Relaxed structures: Fm-3m CaF2(110) on P2/c YTaO4(001)

4 cells of CaF2(110) on 3 of YTaO4(001), with [1-10] along [110]; the film is strained by +4.3% and −4.2% in the plane and +0.5% along its normal. The learned potential PET-MAD placed the film on the substrate, for up to three pairs of terminations. DFT then relaxed up to 6 Å on each side of the interface, with the rest of the substrate held and the rest of the film rigid, and the same atoms of each slab alone.

The interface (40 Ca, 80 F, 84 O, 21 Ta and 21 Y atoms), relaxed in r2SCAN+rVV10:
246
Lattice="5.1082 5.4317 0 -10.2164 5.4317 0 0 0 51.2" pbc="T T F"
O -4.907 2.719 6.883
O 0.202 2.719 6.883
O -4.907 8.15 6.883
O -6.91 5.75 7.054
O -1.802 5.75 7.054
O 3.307 5.75 7.054
Ta -0.699 1.507 7.93
Ta -5.808 6.939 7.93
Ta -0.699 6.939 7.93
Y -3.278 4.14 7.973
Y 1.83 4.14 7.973
Y -3.278 9.572 7.973
O -9.596 5.806 8.682
O -4.487 5.806 8.682
O 0.621 5.806 8.682
O -2.015 2.471 9.022
O -7.123 7.902 9.022
O -2.015 7.902 9.022
O -4.662 2.992 9.493
O 0.446 2.992 9.493
O -4.662 8.424 9.493
O -7.175 5.033 9.747
O -2.067 5.033 9.747
O 3.041 5.033 9.747
Ta -6.002 3.819 10.584
Ta -0.894 3.819 10.584
Y -8.571 6.723 10.573
Y -3.463 6.723 10.573
Y 1.645 6.723 10.573
Ta -6.002 9.251 10.584
O -4.86 5.043 11.391
O 0.248 5.043 11.391
O -4.86 10.475 11.391
O -2.24 3.033 11.798
O -7.349 8.465 11.798
O -2.24 8.465 11.798
O 0.135 2.419 12.009
O -4.973 7.851 12.009
O 0.135 7.851 12.009
O -7.491 5.876 12.425
O -2.382 5.876 12.425
O 2.726 5.876 12.425
Ta -1.201 1.658 13.218
Y -3.755 4.16 13.218
Y 1.353 4.16 13.218
Ta -6.309 7.089 13.218
Ta -1.201 7.089 13.218
Y -3.755 9.592 13.218
O -0.019 0.444 14.011
O -5.127 5.876 14.011
O -0.019 5.876 14.011
O -2.532 2.378 14.493
O -7.64 7.81 14.493
O -2.532 7.81 14.493
O -5.279 3.053 14.572
O -0.17 3.053 14.572
O -5.279 8.485 14.572
O -7.791 4.988 15.055
O -2.683 4.988 15.055
O 2.425 4.988 15.055
Y 1.053 1.271 15.847
Ta -6.61 3.774 15.847
Ta -1.502 3.774 15.847
Y -4.056 6.703 15.847
Y 1.053 6.703 15.847
Ta -6.61 9.206 15.847
O -5.428 4.988 16.64
O -0.32 4.988 16.64
O -5.428 10.419 16.64
O -2.833 3.053 17.122
O 2.275 3.053 17.122
O -2.833 8.485 17.122
O -0.471 2.378 17.201
O -5.579 7.81 17.201
O -0.471 7.81 17.201
O -8.092 5.876 17.684
O -2.984 5.876 17.684
O 2.124 5.876 17.684
Ta -1.802 1.658 18.477
Y -4.356 4.16 18.477
Y 0.752 4.16 18.477
Ta -6.911 7.089 18.477
Ta -1.802 7.089 18.477
Y -4.356 9.592 18.477
O -0.621 0.444 19.269
O -5.729 5.876 19.269
O -0.621 5.876 19.269
O -3.141 2.42 19.689
O 1.976 2.406 19.693
O -3.139 7.826 19.706
O -0.77 3.053 19.891
O -5.859 8.488 19.888
O -0.765 8.479 19.881
O -8.368 5.003 20.283
O -3.27 5.028 20.305
O 1.863 5.037 20.322
Y 0.466 1.281 21.102
Ta -2.121 3.812 21.11
Ta 3.044 3.828 21.131
Y -4.664 6.7 21.127
Y 0.481 6.72 21.109
Ta -2.116 9.225 21.104
O -6.091 5.029 21.968
O -1.002 5.08 21.99
O 4.141 5.056 22.03
O -3.421 2.95 22.216
O 1.661 3.001 22.202
O -3.405 8.35 22.249
O -0.96 2.479 22.604
O -6.115 7.887 22.577
O -0.941 7.878 22.595
O -8.671 5.773 22.874
O -3.642 5.736 23.013
O 1.476 5.827 23.07
Ta -2.225 6.824 23.634
Ta -2.291 1.573 23.718
Y 0.29 4.107 23.699
Ta -7.44 6.949 23.669
Y -4.973 4.156 23.804
Y -4.664 9.496 23.858
O -6.266 5.944 24.623
O -1.094 5.723 24.656
O 3.937 5.962 24.719
O 1.823 2.709 24.77
O -3.041 2.863 24.798
O -2.953 7.941 24.833
F -8.791 5.168 25.5
F -5.686 8.72 25.739
F -5.494 3.518 25.871
Ca 4.79 5.353 26.812
F -1.29 3.967 26.949
Ca -1.205 6.259 26.868
Ca -7.624 8.034 26.869
Ca -3.519 3.534 26.961
F 2.651 4.785 27.038
F -3.415 5.83 26.977
F 0.872 6.869 27.2
F 0.58 1.862 27.265
F -6.602 6.657 28.419
F -4.18 9.415 28.517
Ca -4.335 6.967 28.675
F -2.082 7.532 28.653
Ca -7.015 4.362 28.783
F -4.791 4.554 28.786
F -0.969 0.631 28.93
Ca -0.519 3.011 28.873
F -0.366 5.348 28.949
Ca 1.883 5.766 28.894
F -2.759 2.677 28.951
F 1.752 3.391 28.978
F -7.9 5.413 30.622
F -5.342 8.073 30.63
F -6.13 3.361 30.747
Ca -3.801 3.674 30.75
F -3.513 6.073 30.652
Ca -5.088 10.481 30.712
F 0.358 1.958 30.799
F -1.546 4.047 30.837
F 2.898 4.703 30.844
Ca -1.246 6.398 30.761
F 0.987 6.784 30.803
Ca -7.619 7.796 30.781
F -0.89 0.637 32.677
F -2.875 2.669 32.678
Ca -0.606 3.01 32.678
F 1.664 3.353 32.677
Ca -6.991 4.368 32.678
F -4.721 4.711 32.677
F -0.321 5.385 32.678
Ca 1.948 5.726 32.678
F -6.706 6.743 32.678
Ca -4.437 7.084 32.678
F -2.167 7.427 32.677
F -4.152 9.459 32.678
F 0.318 1.99 34.607
F -6.067 3.348 34.607
Ca -3.799 3.689 34.607
F -1.529 4.032 34.606
F 2.872 4.706 34.607
F -7.914 5.39 34.606
F -3.513 6.064 34.607
Ca -1.244 6.405 34.607
F 1.025 6.748 34.606
Ca -7.63 7.763 34.607
F -5.36 8.106 34.606
Ca -5.076 10.479 34.607
F -0.89 0.637 36.535
F -2.875 2.669 36.535
Ca -0.606 3.01 36.536
F 1.664 3.353 36.535
Ca -6.991 4.368 36.536
F -4.721 4.711 36.535
F -0.321 5.385 36.535
Ca 1.948 5.726 36.536
F -6.706 6.743 36.535
Ca -4.437 7.084 36.536
F -2.167 7.427 36.535
F -4.152 9.459 36.535
F 0.318 1.99 38.464
F -6.067 3.348 38.464
Ca -3.799 3.689 38.465
F -1.529 4.032 38.463
F 2.872 4.706 38.464
F -7.914 5.39 38.463
F -3.513 6.064 38.464
Ca -1.244 6.405 38.465
F 1.025 6.748 38.463
Ca -7.63 7.763 38.465
F -5.36 8.106 38.463
Ca -5.076 10.479 38.465
F -0.885 0.637 40.406
F -2.874 2.665 40.406
Ca -0.604 3.01 40.372
F 1.669 3.353 40.406
Ca -6.989 4.368 40.372
F -4.717 4.71 40.406
F -0.319 5.381 40.406
Ca 1.95 5.726 40.372
F -6.705 6.739 40.406
Ca -4.435 7.084 40.372
F -2.163 7.426 40.406
F -4.151 9.454 40.406
F 0.331 1.987 42.303
F -6.055 3.345 42.303
F -1.538 4.036 42.306
F 2.885 4.703 42.303
F -7.923 5.394 42.306
F -3.501 6.061 42.303
F 1.016 6.752 42.306
F -5.369 8.11 42.306
Ca -3.796 3.688 42.421
Ca -1.242 6.404 42.421
Ca -7.627 7.762 42.421
Ca -5.073 10.478 42.421
Ca -0.6 3.01 44.084
Ca -6.985 4.368 44.084
Ca 1.954 5.726 44.084
Ca -4.431 7.083 44.084
F -0.933 0.717 44.284
F -2.82 2.587 44.286
F 1.621 3.433 44.284
F -4.764 4.791 44.284
F -0.266 5.303 44.286
F -6.651 6.661 44.286
F -2.21 7.507 44.284
F -4.097 9.377 44.286

The strained slab of Fm-3m CaF2(110) alone (40 Ca and 80 F atoms), relaxed in r2SCAN+rVV10:
120
Lattice="5.1082 5.4317 0 -10.2164 5.4317 0 0 0 30.72" pbc="T T F"
F 0.369 1.903 6.668
F -6.016 3.261 6.669
F -1.574 4.104 6.668
F 2.923 4.619 6.668
F -7.958 5.462 6.669
F -3.462 5.977 6.668
F 0.981 6.82 6.668
F -5.404 8.178 6.668
Ca -3.795 3.683 6.854
Ca -1.241 6.399 6.854
Ca -7.626 7.756 6.854
Ca -5.072 10.472 6.854
Ca -0.603 3.003 8.524
Ca -6.989 4.362 8.525
Ca 1.951 5.72 8.523
Ca -4.434 7.077 8.524
F -0.9 0.634 8.636
F -2.861 2.658 8.636
F 1.654 3.35 8.635
F -4.731 4.708 8.636
F -0.306 5.374 8.636
F -6.692 6.732 8.636
F -2.178 7.423 8.636
F -4.138 9.448 8.636
F 0.32 1.981 10.532
F -6.065 3.339 10.532
F -1.528 4.026 10.532
F 2.874 4.697 10.532
F -7.913 5.384 10.532
F -3.511 6.054 10.532
F 1.026 6.742 10.533
F -5.359 8.1 10.533
Ca -3.797 3.683 10.568
Ca -1.243 6.398 10.568
Ca -7.628 7.757 10.568
Ca -5.074 10.472 10.568
F -0.89 0.63 12.468
F -2.875 2.662 12.468
Ca -0.606 3.003 12.469
F 1.664 3.346 12.468
Ca -6.991 4.361 12.469
F -4.721 4.704 12.468
F -0.321 5.378 12.468
Ca 1.948 5.719 12.469
F -6.706 6.736 12.468
Ca -4.437 7.077 12.469
F -2.167 7.42 12.468
F -4.152 9.452 12.468
F 0.318 1.983 14.397
F -6.067 3.341 14.397
Ca -3.799 3.682 14.398
F -1.529 4.025 14.396
F 2.872 4.699 14.397
F -7.914 5.383 14.396
F -3.513 6.057 14.397
Ca -1.244 6.398 14.398
F 1.025 6.741 14.396
Ca -7.63 7.756 14.398
F -5.36 8.099 14.396
Ca -5.076 10.472 14.398
F -0.89 0.63 16.325
F -2.875 2.662 16.326
Ca -0.606 3.003 16.326
F 1.664 3.346 16.325
Ca -6.991 4.361 16.326
F -4.721 4.704 16.325
F -0.321 5.378 16.326
Ca 1.948 5.719 16.326
F -6.706 6.736 16.326
Ca -4.437 7.077 16.326
F -2.167 7.42 16.325
F -4.152 9.452 16.326
F 0.318 1.983 18.254
F -6.067 3.341 18.254
Ca -3.799 3.682 18.255
F -1.529 4.025 18.254
F 2.872 4.699 18.254
F -7.914 5.383 18.254
F -3.513 6.057 18.254
Ca -1.244 6.398 18.255
F 1.025 6.741 18.254
Ca -7.63 7.756 18.255
F -5.36 8.099 18.254
Ca -5.076 10.472 18.255
F -0.885 0.63 20.197
F -2.874 2.658 20.196
Ca -0.604 3.003 20.163
F 1.669 3.346 20.197
Ca -6.989 4.361 20.163
F -4.717 4.704 20.197
F -0.319 5.374 20.196
Ca 1.95 5.719 20.163
F -6.705 6.732 20.196
Ca -4.435 7.077 20.163
F -2.163 7.419 20.197
F -4.151 9.447 20.196
F 0.331 1.98 22.094
F -6.055 3.338 22.094
F -1.538 4.029 22.096
F 2.885 4.696 22.094
F -7.923 5.387 22.096
F -3.501 6.054 22.094
F 1.017 6.745 22.096
F -5.369 8.103 22.096
Ca -3.796 3.681 22.211
Ca -1.242 6.397 22.211
Ca -7.627 7.755 22.211
Ca -5.073 10.471 22.211
Ca -0.6 3.003 23.874
Ca -6.985 4.361 23.874
Ca 1.954 5.719 23.874
Ca -4.431 7.077 23.874
F -0.933 0.71 24.075
F -2.82 2.58 24.076
F 1.621 3.426 24.075
F -4.764 4.784 24.075
F -0.266 5.296 24.076
F -6.651 6.654 24.076
F -2.21 7.5 24.075
F -4.097 9.37 24.076
